Relaxed structures from a DFT study of phenol adsorbed on bare Si(100), with buckled dimers (p(2×2))

They can include metastable forms and reference structures, such as a clean host or a free molecule. Learned potentials proposed many of the starting structures, and made any amorphous part.

A slab (C6H22OSi56), relaxed in r2SCAN+rVV10 with the first 32 atoms held:
85
Lattice="10.8715 0 0 0 10.8715 0 0 0 30" pbc="T T F"
H 0.814 0.797 5.007
H 6.227 0.815 5
H 1.92 1.904 5.007
H 7.338 1.927 5
H 3.515 3.532 5.007
H 8.969 3.509 5
H 4.622 4.638 5.007
H 10.08 4.62 5
H 6.25 6.233 5.007
H 0.791 6.251 5
H 7.356 7.339 5.007
H 1.903 7.362 5
H 3.533 8.945 5
H 8.951 8.968 5.007
H 4.644 10.056 5
H 10.057 10.074 5.007
Si 0 0 5.929
Si 5.436 0 5.929
Si 2.718 2.718 5.929
Si 8.154 2.718 5.929
Si 0 5.436 5.929
Si 5.436 5.436 5.929
Si 2.718 8.154 5.929
Si 8.154 8.154 5.929
Si 4.077 1.359 7.287
Si 9.513 1.359 7.287
Si 1.359 4.077 7.287
Si 6.795 4.077 7.287
Si 4.077 6.795 7.287
Si 9.513 6.795 7.287
Si 1.359 9.513 7.287
Si 6.795 9.513 7.287
Si 8.142 0.013 8.645
Si 5.478 2.679 8.641
Si 10.822 2.768 8.641
Si 2.708 5.446 8.644
Si 8.171 5.421 8.646
Si 0.034 8.114 8.642
Si 5.4 8.191 8.641
Si 2.727 10.864 8.645
Si 1.332 1.388 9.898
Si 4.105 4.065 9.909
Si 6.784 6.811 9.906
Si 9.519 9.49 9.913
Si 6.82 1.353 10.092
Si 9.495 4.094 10.112
Si 1.365 6.769 10.085
Si 4.065 9.529 10.086
Si -0.001 0.002 11.225
Si 2.716 2.723 11.227
Si 5.48 5.406 11.23
Si 8.173 8.124 11.244
Si 5.436 0.013 11.483
Si 8.146 2.719 11.524
Si -0.001 5.445 11.518
Si 2.705 8.156 11.468
Si 4.075 1.501 12.748
Si 4.155 6.733 12.693
Si 6.833 9.426 12.739
Si 1.224 9.513 12.742
Si 9.661 1.354 12.768
Si 1.346 3.919 12.77
Si 6.689 4.121 12.793
Si 9.485 6.917 12.78
Si 2.025 0.693 13.482
Si 3.413 4.684 13.51
Si 8.912 10.15 13.511
Si 5.972 7.577 13.916
Si 7.689 5.926 13.954
Si 0.447 2.26 14.222
Si 5.014 3.136 14.191
Si 10.476 8.569 14.2
C 5.706 7.706 15.841
C 7.768 5.826 15.913
H 4.895 8.384 16.106
H 8.534 5.12 16.233
C 5.4 6.301 16.243
C 6.389 5.394 16.309
C 8.04 7.222 16.384
C 7.047 8.12 16.366
O 4.08 6.054 16.47
H 6.207 4.365 16.593
H 3.973 5.106 16.628
H 9.039 7.484 16.709
H 7.195 9.148 16.674

A slab (C6H22OSi56), relaxed in r2SCAN+rVV10 with the first 32 atoms held:
85
Lattice="10.8715 0 0 0 10.8715 0 0 0 30" pbc="T T F"
H 0.814 0.797 5.007
H 6.227 0.815 5
H 1.92 1.904 5.007
H 7.338 1.927 5
H 3.515 3.532 5.007
H 8.969 3.509 5
H 4.622 4.638 5.007
H 10.08 4.62 5
H 6.25 6.233 5.007
H 0.791 6.251 5
H 7.356 7.339 5.007
H 1.903 7.362 5
H 3.533 8.945 5
H 8.951 8.968 5.007
H 4.644 10.056 5
H 10.057 10.074 5.007
Si 0 0 5.929
Si 5.436 0 5.929
Si 2.718 2.718 5.929
Si 8.154 2.718 5.929
Si 0 5.436 5.929
Si 5.436 5.436 5.929
Si 2.718 8.154 5.929
Si 8.154 8.154 5.929
Si 4.077 1.359 7.287
Si 9.513 1.359 7.287
Si 1.359 4.077 7.287
Si 6.795 4.077 7.287
Si 4.077 6.795 7.287
Si 9.513 6.795 7.287
Si 1.359 9.513 7.287
Si 6.795 9.513 7.287
Si 8.142 0.015 8.646
Si 5.477 2.681 8.642
Si 10.819 2.769 8.64
Si 2.709 5.446 8.646
Si 8.169 5.422 8.647
Si 0.035 8.113 8.642
Si 5.401 8.188 8.64
Si 2.727 10.863 8.644
Si 1.329 1.388 9.893
Si 4.108 4.069 9.914
Si 6.782 6.81 9.91
Si 9.518 9.488 9.911
Si 6.82 1.356 10.091
Si 9.491 4.095 10.112
Si 1.364 6.768 10.086
Si 4.066 9.526 10.082
Si 10.87 0.003 11.222
Si 2.711 2.725 11.219
Si 5.48 5.408 11.246
Si 8.171 8.126 11.243
Si 5.441 0.006 11.474
Si 8.145 2.721 11.529
Si 10.866 5.444 11.518
Si 2.708 8.155 11.467
Si 4.065 1.485 12.723
Si 4.159 6.746 12.708
Si 6.835 9.427 12.74
Si 1.222 9.509 12.736
Si 9.662 1.355 12.768
Si 1.342 3.919 12.765
Si 6.692 4.12 12.808
Si 9.485 6.923 12.78
Si 2.017 0.687 13.476
Si 3.409 4.691 13.493
Si 8.913 10.152 13.505
Si 5.97 7.587 13.941
Si 7.692 5.942 13.957
Si 4.983 3.125 14.149
Si 0.448 2.259 14.22
Si 10.481 8.569 14.201
C 7.852 5.884 15.916
C 5.73 7.685 15.877
H 4.92 8.362 16.143
H 8.63 5.187 16.226
C 5.461 6.274 16.311
C 6.505 5.419 16.353
C 8.089 7.292 16.364
C 7.068 8.158 16.352
H 5.583 3.764 16.616
H 4.463 5.979 16.61
H 7.193 9.194 16.643
O 6.477 4.126 16.737
H 9.086 7.583 16.668

A slab (C6H22OSi56), relaxed in r2SCAN+rVV10 with the first 32 atoms held:
85
Lattice="10.8715 0 0 0 10.8715 0 0 0 30" pbc="T T F"
H 0.814 0.797 5.007
H 6.227 0.815 5
H 1.92 1.904 5.007
H 7.338 1.927 5
H 3.515 3.532 5.007
H 8.969 3.509 5
H 4.622 4.638 5.007
H 10.08 4.62 5
H 6.25 6.233 5.007
H 0.791 6.251 5
H 7.356 7.339 5.007
H 1.903 7.362 5
H 3.533 8.945 5
H 8.951 8.968 5.007
H 4.644 10.056 5
H 10.057 10.074 5.007
Si 0 0 5.929
Si 5.436 0 5.929
Si 2.718 2.718 5.929
Si 8.154 2.718 5.929
Si 0 5.436 5.929
Si 5.436 5.436 5.929
Si 2.718 8.154 5.929
Si 8.154 8.154 5.929
Si 4.077 1.359 7.287
Si 9.513 1.359 7.287
Si 1.359 4.077 7.287
Si 6.795 4.077 7.287
Si 4.077 6.795 7.287
Si 9.513 6.795 7.287
Si 1.359 9.513 7.287
Si 6.795 9.513 7.287
Si 8.129 0.029 8.639
Si 5.47 2.685 8.645
Si 10.839 2.744 8.643
Si 8.162 5.426 8.647
Si 2.711 5.454 8.648
Si 0.038 8.12 8.643
Si 5.387 8.197 8.641
Si 2.739 10.848 8.643
Si 1.353 1.358 9.908
Si 4.107 4.079 9.92
Si 6.764 6.816 9.905
Si 9.519 9.517 9.888
Si 6.793 1.343 10.102
Si 9.499 4.08 10.083
Si 1.39 6.795 10.095
Si 4.061 9.521 10.109
Si 2.771 2.671 11.214
Si 8.147 8.176 11.193
Si 0.047 10.812 11.233
Si 5.461 5.431 11.267
Si 5.424 0.003 11.52
Si 8.14 2.73 11.496
Si 10.866 5.442 11.461
Si 2.719 8.156 11.537
Si 9.577 1.278 12.719
Si 1.436 4.005 12.698
Si 9.471 6.94 12.662
Si 3.985 1.425 12.783
Si 6.674 4.093 12.798
Si 4.253 6.813 12.789
Si 6.771 9.345 12.76
Si 1.274 9.574 12.811
Si 0.813 1.9 13.501
Si 3.51 4.724 13.476
Si 8.854 10.069 13.467
Si 7.56 6.07 13.715
Si 2.367 0.34 14.17
Si 4.996 3.094 14.157
Si 10.449 8.527 14.156
Si 5.901 7.711 14.253
O 8.401 5.807 15.502
H 8.996 6.587 15.586
C 9.122 4.633 15.823
H 0.167 5.602 15.754
H 7.305 3.496 15.947
C 10.499 4.678 15.933
C 8.385 3.481 16.035
C 0.295 3.505 16.279
C 9.069 2.32 16.37
H 1.374 3.514 16.379
H 8.51 1.408 16.543
C 10.456 2.327 16.494
H 0.114 1.421 16.758
